FrNa2P (Pmmn)

The starting structure is a guess, made by putting other elements into another crystal's structure, with its cell estimated from like compounds, by learned potentials and a fit to DFT's volumes.

How was it computed?
The geometry is from r2SCAN (our DFT code, 500 eV cutoff) under symmetry constraints. Single-point runs followed with the hybrid HSE06 (VASP). Values from PBEsol (our DFT code) and the machine-learned potential PET-MAD-S 1.6 follow a separate relaxation.

Computing times, on virtual CPUs of a shared Intel Xeon server
Method | k-points | One run
r2SCAN (our DFT code) | 5×4×4 | 77 s on 2 CPUs
r2SCAN (VASP) | 5×4×4 | not given
PBEsol (our DFT code) | 5×4×4 | 71 s on 2 CPUs
SCAN+rVV10 (VASP) | 5×4×4 | not given
r2SCAN+D4 (our DFT code) | 5×4×4 | 84 s on 1 CPU
HSE06 (VASP) | 3×2×2 | not given
HSE12s (VASP) | 3×2×2 | not given
PET-MAD-S 1.6 | n/a | under 1 s on 1 CPU
One run is the wall time to compute the 8-atom cell from scratch, at fixed geometry with those k-points, plus any analysis of its bands, orbitals and charges, which differs between methods.

The formation energy's elemental references include orthorhombic P.

Where are the atoms?
The crystal is orthorhombic (Pmmn). Its primitive cell in extended XYZ format, in Å:
8
Lattice="4.9779 0 0 0 7.0697 0 0 0 7.4521" pbc="T T T"
Na 0 5.583 4.478
Na 2.489 5.022 2.974
Na 0 1.487 4.478
Na 2.489 2.048 2.974
P 0 3.535 2.402
P 2.489 0 5.05
Fr 0 0 0.544
Fr 2.489 3.535 6.908

What is known of its stability?
At 0 K, PBEsol finds no imaginary vibration at the zone centre.

What does the calculation predict?
Property | Method and value
Band gap (eV) | r2SCAN gives 0.43, HSE06 gives 0.61, PBEsol gives 0.03
Formation energy (eV/atom) | r2SCAN gives −0.389, PBEsol gives −0.263, PET-MAD-S 1.6 gives −0.379
Volume per atom (Å³) | r2SCAN gives 32.78, PBEsol gives 31.66, PET-MAD-S 1.6 gives 32.22
Bulk modulus (GPa) | PBEsol gives 16, PET-MAD-S 1.6 gives 20
Harmonic-mean electron mass (m_e) | r2SCAN gives 0.120
Harmonic-mean hole mass (m_e) | r2SCAN gives 1.21
Shear modulus (GPa) | PBEsol gives 8, PET-MAD-S 1.6 gives 8
Debye temperature from elasticity (K) | PBEsol gives 152, PET-MAD-S 1.6 gives 152

In r2SCAN the gap is indirect; the valence edge is mainly P p; the conduction edge is mainly Fr s and P s.